Relaxed structures: HfMn4In

In HfMn4In, one Hf atom in 4 was replaced by Ti, Zr or Ta. All runs used one cell of 24 atoms, in which the atoms and the lattice relaxed.

HfMn4In (F-43m), spin-polarized, relaxed in r2SCAN:
{"group": "F-43m", "cell": {"a": 7.415}, "sites": [["Hf", "4a", 0, 0, 0], ["In", "4c", 0.25, 0.25, 0.25], ["Mn", "16e", 0.1267, 0.1267, 0.6267]]}

HfMn4In (F-43m), spin-polarized, relaxed in r2SCAN+rVV10:
{"group": "F-43m", "cell": {"a": 7.38}, "sites": [["Hf", "4a", 0, 0, 0], ["In", "4c", 0.25, 0.25, 0.25], ["Mn", "16e", 0.1266, 0.1266, 0.6266]]}

HfMn4In (F-43m), spin-polarized, relaxed in HSE06:
{"group": "F-43m", "cell": {"a": 7.625}, "sites": [["Hf", "4a", 0, 0, 0], ["In", "4c", 0.25, 0.25, 0.25], ["Mn", "16e", 0.1256, 0.1256, 0.6256]]}

Ti substituting for Hf in HfMn4In (F-43m), 1 in 4, spin-polarized, relaxed in r2SCAN (doubtful):
{"group": "P-43m", "cell": {"a": 7.405}, "sites": [["Hf", "3c", 0, 0.5, 0.5], ["In", "4e", 0.2478, 0.2478, 0.2478], ["Mn", "4e", 0.3733, 0.3733, 0.6267], ["Mn", "12i", 0.1264, 0.1264, 0.6273], ["Ti", "1a", 0, 0, 0]]}

Ti substituting for Hf in HfMn4In (F-43m), 1 in 4, spin-polarized, relaxed in PBEsol:
{"group": "P-43m", "cell": {"a": 6.817}, "sites": [["Hf", "3c", 0, 0.5, 0.5], ["In", "4e", 0.2481, 0.2481, 0.2481], ["Mn", "4e", 0.376, 0.376, 0.624], ["Mn", "12i", 0.1225, 0.1225, 0.6281], ["Ti", "1a", 0, 0, 0]]}

Ti substituting for Hf in HfMn4In (F-43m), 1 in 4, spin-polarized, relaxed in r2SCAN+rVV10 (doubtful):
{"group": "P-43m", "cell": {"a": 7.37}, "sites": [["Hf", "3c", 0, 0.5, 0.5], ["In", "4e", 0.2478, 0.2478, 0.2478], ["Mn", "4e", 0.3733, 0.3733, 0.6267], ["Mn", "12i", 0.1263, 0.1263, 0.6273], ["Ti", "1a", 0, 0, 0]]}

Zr substituting for Hf in HfMn4In (F-43m), 1 in 4, spin-polarized, relaxed in r2SCAN:
{"group": "P-43m", "cell": {"a": 7.429}, "sites": [["Hf", "3c", 0, 0.5, 0.5], ["In", "4e", 0.2505, 0.2505, 0.2505], ["Mn", "4e", 0.3737, 0.3737, 0.6263], ["Mn", "12i", 0.1275, 0.1275, 0.6253], ["Zr", "1a", 0, 0, 0]]}

Zr substituting for Hf in HfMn4In (F-43m), 1 in 4, spin-polarized, relaxed in PBEsol:
{"group": "P-43m", "cell": {"a": 6.856}, "sites": [["Hf", "3c", 0, 0.5, 0.5], ["In", "4e", 0.2496, 0.2496, 0.2496], ["Mn", "4e", 0.3758, 0.3758, 0.6242], ["Mn", "12i", 0.1249, 0.1249, 0.6221], ["Zr", "1a", 0, 0, 0]]}

Zr substituting for Hf in HfMn4In (F-43m), 1 in 4, spin-polarized, relaxed in r2SCAN+rVV10:
{"group": "P-43m", "cell": {"a": 7.394}, "sites": [["Hf", "3c", 0, 0.5, 0.5], ["In", "4e", 0.2503, 0.2503, 0.2503], ["Mn", "4e", 0.3737, 0.3737, 0.6263], ["Mn", "12i", 0.1275, 0.1275, 0.6253], ["Zr", "1a", 0, 0, 0]]}

Zr substituting for Hf in HfMn4In (F-43m), 1 in 4, spin-polarized, relaxed in HSE06:
{"group": "P-43m", "cell": {"a": 7.634}, "sites": [["Hf", "3c", 0, 0.5, 0.5], ["In", "4e", 0.2504, 0.2504, 0.2504], ["Mn", "4e", 0.3746, 0.3746, 0.6254], ["Mn", "12i", 0.1261, 0.1261, 0.6246], ["Zr", "1a", 0, 0, 0]]}

Ta substituting for Hf in HfMn4In (F-43m), 1 in 4, spin-polarized, relaxed in r2SCAN:
{"group": "P-43m", "cell": {"a": 7.402}, "sites": [["Hf", "3c", 0, 0.5, 0.5], ["In", "4e", 0.249, 0.249, 0.249], ["Mn", "4e", 0.3727, 0.3727, 0.6273], ["Mn", "12i", 0.1252, 0.1252, 0.6293], ["Ta", "1a", 0, 0, 0]]}

Ta substituting for Hf in HfMn4In (F-43m), 1 in 4, spin-polarized, relaxed in PBEsol:
{"group": "P-43m", "cell": {"a": 6.831}, "sites": [["Hf", "3c", 0, 0.5, 0.5], ["In", "4e", 0.2502, 0.2502, 0.2502], ["Mn", "4e", 0.3758, 0.3758, 0.6242], ["Mn", "12i", 0.1224, 0.1224, 0.6272], ["Ta", "1a", 0, 0, 0]]}

Ta substituting for Hf in HfMn4In (F-43m), 1 in 4, spin-polarized, relaxed in r2SCAN+rVV10:
{"group": "P-43m", "cell": {"a": 7.367}, "sites": [["Hf", "3c", 0, 0.5, 0.5], ["In", "4e", 0.2491, 0.2491, 0.2491], ["Mn", "4e", 0.3727, 0.3727, 0.6273], ["Mn", "12i", 0.1251, 0.1251, 0.6293], ["Ta", "1a", 0, 0, 0]]}

Ta substituting for Hf in HfMn4In (F-43m), 1 in 4, spin-polarized, relaxed in HSE06:
{"group": "P-43m", "cell": {"a": 7.599}, "sites": [["Hf", "3c", 0, 0.5, 0.5], ["In", "4e", 0.249, 0.249, 0.249], ["Mn", "4e", 0.3738, 0.3738, 0.6262], ["Mn", "12i", 0.1243, 0.1243, 0.6277], ["Ta", "1a", 0, 0, 0]]}
